Relaxed surfaces of Lu2Ir3Al9 (Cmcm)

Miller indices refer to the conventional cell with roughly a = 12.9 Å, b = 7.5 Å, c = 9.4 Å. A slab's termination, or an adsorbate's site, needn't be the most stable one. Unless it was free, the lattice is the bulk crystal's, which may come from another functional.

A (110) slab (36 Al, 12 Ir and 8 Lu atoms), relaxed in r2SCAN:
56
Lattice="7.4712 0 0 0 9.3419 0 0 0 27.5914" pbc="T T F"
Al 0.557 2.335 7.648
Al 0.255 7.006 8.093
Al 2.485 0.453 8.36
Lu 5.088 2.335 8.42
Al 2.485 4.218 8.36
Al 5.135 5.43 8.35
Al 5.135 8.583 8.35
Ir 7.456 0.092 8.473
Ir 7.456 4.579 8.473
Al 3.413 7.006 9.731
Lu 1.379 2.335 10.547
Ir 3.781 4.688 10.534
Al 1.261 5.422 10.482
Al 1.261 8.591 10.482
Ir 3.781 9.325 10.534
Al 6.297 0.677 10.57
Al 6.297 3.994 10.57
Lu 6.205 7.006 10.718
Al 4.287 2.335 11.363
Lu 2.609 7.006 12.637
Al 2.549 0.687 12.72
Al 2.549 3.984 12.72
Ir 0.134 4.684 12.666
Al 5.027 5.149 12.725
Al 5.027 8.863 12.725
Ir 0.134 9.329 12.666
Al 6.661 2.335 12.761
Al 7.066 7.006 13.525
Al 4.294 2.335 14.067
Al 4.699 7.006 14.83
Ir 3.755 0.013 14.925
Al 6.332 0.478 14.867
Al 6.332 4.192 14.867
Ir 3.755 4.658 14.925
Al 1.339 5.358 14.871
Al 1.339 8.655 14.871
Lu 1.28 2.335 14.954
Al 7.073 7.006 16.229
Lu 5.154 2.335 16.873
Al 5.063 5.348 17.022
Lu 2.51 7.006 17.045
Al 5.063 8.665 17.022
Ir 0.108 0.017 17.057
Al 2.628 0.751 17.11
Al 2.628 3.92 17.11
Ir 0.108 4.654 17.057
Al 0.476 2.335 17.86
Ir 3.904 4.762 19.118
Ir 3.904 9.25 19.118
Al 6.225 0.759 19.241
Al 6.225 3.912 19.241
Al 1.404 5.124 19.232
Lu 6.271 7.006 19.171
Al 1.404 8.889 19.232
Al 3.634 2.335 19.498
Al 3.332 7.006 19.943

A (001) slab (36 Al, 12 Ir and 8 Lu atoms), relaxed in r2SCAN with the first 28 atoms held:
56
Lattice="7.4712 0 0 -3.6846 6.4994 0 0 0 32.2893" pbc="T T F"
Al 0.488 0.838 12.291
Al 2.856 2.208 12.291
Al 0.512 3.573 12.291
Lu 4.955 4.369 12.291
Lu 1.357 6.465 12.291
Al 2.504 0.004 13.926
Al -1.232 2.18 13.926
Al 2.526 4.336 14.136
Ir 0 0 14.626
Ir 3.817 2.129 14.626
Ir -0.03 4.37 14.626
Al 1.26 2.163 15.117
Al 5.018 4.32 15.327
Al 1.283 6.496 15.327
Lu 2.43 0.035 16.962
Lu -1.168 2.131 16.962
Al 3.274 2.926 16.962
Al 0.931 4.291 16.962
Al 3.298 5.662 16.962
Al 5.018 4.32 18.596
Al 1.283 6.496 18.596
Al 1.26 2.163 18.807
Ir 0 0 19.297
Ir 3.817 2.129 19.297
Ir -0.03 4.37 19.297
Al 2.526 4.336 19.788
Al 2.504 0.004 19.998
Al -1.232 2.18 19.998
Al 3.308 5.678 7.479
Lu 2.428 0.032 7.604
Lu -1.17 2.128 7.604
Al 3.291 2.935 7.552
Al 0.931 4.31 7.552
Al 4.982 4.323 9.268
Al 1.303 6.466 9.268
Al 1.268 2.176 9.505
Ir 0.004 0.006 9.973
Ir 3.819 2.112 9.979
Ir -0.046 4.364 9.979
Al 2.526 4.335 10.416
Al 6.235 2.178 10.663
Al -1.18 6.498 10.663
Al 0.495 0.85 21.645
Al 2.841 2.193 21.629
Al 0.506 3.553 21.629
Lu 4.971 4.371 21.685
Lu 1.351 6.48 21.685
Al 2.496 0.025 23.531
Al -1.209 2.183 23.531
Al 2.517 4.32 23.632
Ir 3.816 2.173 23.872
Ir 0.008 4.392 23.872
Ir 3.758 6.45 23.862
Al 1.259 2.161 24.414
Al 4.981 0.02 24.676
Al -2.439 4.343 24.676

A (100) slab (36 Al, 12 Ir and 8 Lu atoms), relaxed in r2SCAN with the first 20 atoms held:
56
Lattice="7.522 0 0 0 9.3419 0 0 0 26.7948" pbc="T T F"
Ir 0 0 11.849
Ir 0 4.671 11.849
Al 5.024 0.701 11.914
Al 5.024 3.97 11.914
Al 2.498 5.372 11.914
Al 2.498 8.641 11.914
Lu 2.508 2.335 11.994
Lu 5.014 7.006 11.994
Al 7.107 2.335 12.719
Al 0.415 7.006 12.719
Ir 3.761 0 14.076
Al 1.257 0.491 14.076
Al 4.731 2.335 14.076
Al 1.257 4.18 14.076
Ir 3.761 4.671 14.076
Al 6.265 5.162 14.076
Al 2.791 7.006 14.076
Al 6.265 8.851 14.076
Al 7.107 2.335 15.432
Al 0.415 7.006 15.432
Al 0.843 2.335 7.426
Al 6.679 7.006 7.426
Al 2.438 0.052 7.494
Al 2.438 4.619 7.494
Al 5.084 4.723 7.494
Al 5.084 9.29 7.494
Ir 0 0 7.789
Ir 0 4.671 7.789
Al 3.248 2.335 8.952
Al 4.274 7.006 8.952
Lu 6.215 2.335 9.605
Lu 1.307 7.006 9.605
Ir 3.761 0 9.807
Al 1.24 0.742 9.822
Al 1.24 3.929 9.822
Ir 3.761 4.671 9.807
Al 6.282 5.413 9.822
Al 6.282 8.6 9.822
Lu 2.488 2.335 16.068
Lu 5.034 7.006 16.068
Al 5.008 0.681 16.247
Al 5.008 3.99 16.247
Al 2.515 5.352 16.247
Al 2.515 8.66 16.247
Ir 0 0 16.336
Ir 0 4.671 16.336
Ir 3.761 0 18.3
Lu 6.296 2.335 18.295
Ir 3.761 4.671 18.3
Lu 1.226 7.006 18.295
Al 1.34 0.756 18.408
Al 1.34 3.915 18.408
Al 6.182 5.427 18.408
Al 6.182 8.585 18.408
Al 3.446 2.335 19.004
Al 4.076 7.006 19.004

A (001) slab (72 Al, 24 Ir and 16 Lu atoms), relaxed in r2SCAN:
112
Lattice="7.522 0 0 0 12.911 0 0 0 33.9239" pbc="T T F"
Al 2.734 6.456 7.447
Al 0.414 5.176 7.771
Al 0.414 7.735 7.771
Lu 4.966 4.599 7.915
Lu 4.966 8.312 7.915
Al 2.445 4.23 9.224
Al 2.445 8.681 9.224
Al 6.252 2.072 9.281
Al 6.252 10.839 9.281
Al 2.494 0 9.435
Ir 3.799 2.237 9.943
Al 6.274 6.456 9.902
Ir 3.799 10.674 9.943
Ir 7.481 4.21 9.988
Ir 3.781 6.456 9.953
Ir 7.481 8.701 9.988
Ir 7.469 0 10.114
Al 4.963 0 10.388
Al 1.325 6.456 10.428
Al 1.281 2.123 10.465
Al 1.281 10.788 10.465
Al 4.99 4.226 10.802
Al 4.99 8.685 10.802
Al 1.049 0 12.314
Al 3.365 1.362 12.266
Lu 6.33 2.012 12.308
Lu 2.462 4.324 12.294
Al 7.118 5.078 12.308
Al 4.658 6.456 12.305
Al 7.118 7.833 12.308
Lu 2.462 8.587 12.294
Lu 6.33 10.899 12.308
Al 3.365 11.549 12.266
Al 5.023 4.277 13.902
Al 5.023 8.634 13.902
Al 1.286 2.143 13.963
Al 1.286 10.768 13.963
Al 5.018 0 14.152
Al 1.271 6.456 14.155
Ir 3.773 2.223 14.631
Ir 0.01 4.231 14.616
Ir 3.766 6.456 14.619
Ir 0.01 8.68 14.616
Ir 3.773 10.688 14.631
Ir 0.015 0 14.651
Al 6.265 6.456 15.114
Al 2.519 0 15.152
Al 6.272 2.161 15.335
Al 2.51 4.288 15.332
Al 2.51 8.623 15.332
Al 6.272 10.75 15.335
Lu 5.025 4.372 16.943
Lu 5.025 8.539 16.943
Al 6.565 0 16.971
Al 4.185 1.36 16.97
Lu 1.263 2.084 16.981
Al 0.424 5.096 16.954
Al 2.804 6.456 16.953
Al 0.424 7.815 16.954
Lu 1.263 10.827 16.981
Al 4.185 11.551 16.97
Al 6.272 2.167 18.592
Al 2.511 4.294 18.588
Al 2.511 8.617 18.588
Al 6.272 10.744 18.592
Al 2.504 0 18.809
Al 6.28 6.456 18.772
Ir 0.005 0 19.305
Ir 3.771 2.225 19.308
Ir 0.012 4.232 19.293
Ir 3.776 6.456 19.273
Ir 0.012 8.679 19.293
Ir 3.771 10.687 19.308
Al 5.032 0 19.769
Al 1.257 6.456 19.772
Al 1.262 2.178 20.022
Al 5.047 4.313 19.961
Al 5.047 8.598 19.961
Al 1.262 10.733 20.022
Al 0.897 0 21.619
Al 3.357 1.377 21.616
Lu 6.223 2.131 21.63
Lu 2.569 4.444 21.616
Al 4.81 6.456 21.61
Lu 2.569 8.467 21.616
Lu 6.223 10.78 21.63
Al 3.357 11.534 21.616
Al 7.126 5.094 21.657
Al 7.126 7.817 21.657
Al 1.229 2.23 23.122
Al 1.229 10.681 23.122
Al 5.086 0 23.496
Al 5.042 4.332 23.459
Al 1.202 6.456 23.536
Al 5.042 8.579 23.459
Ir 3.708 6.456 23.809
Ir 3.72 2.246 23.935
Ir 3.72 10.665 23.935
Ir 0.02 0 23.971
Al 2.513 0 24.022
Ir 0.038 4.219 23.981
Ir 0.038 8.692 23.981
Al 6.255 6.456 24.489
Al 2.491 4.384 24.643
Al 2.491 8.527 24.643
Al 6.206 2.226 24.699
Al 6.206 10.685 24.699
Lu 1.205 1.856 26.008
Lu 1.205 11.055 26.008
Al 4.175 1.279 26.153
Al 4.175 11.632 26.153
Al 6.495 0 26.477
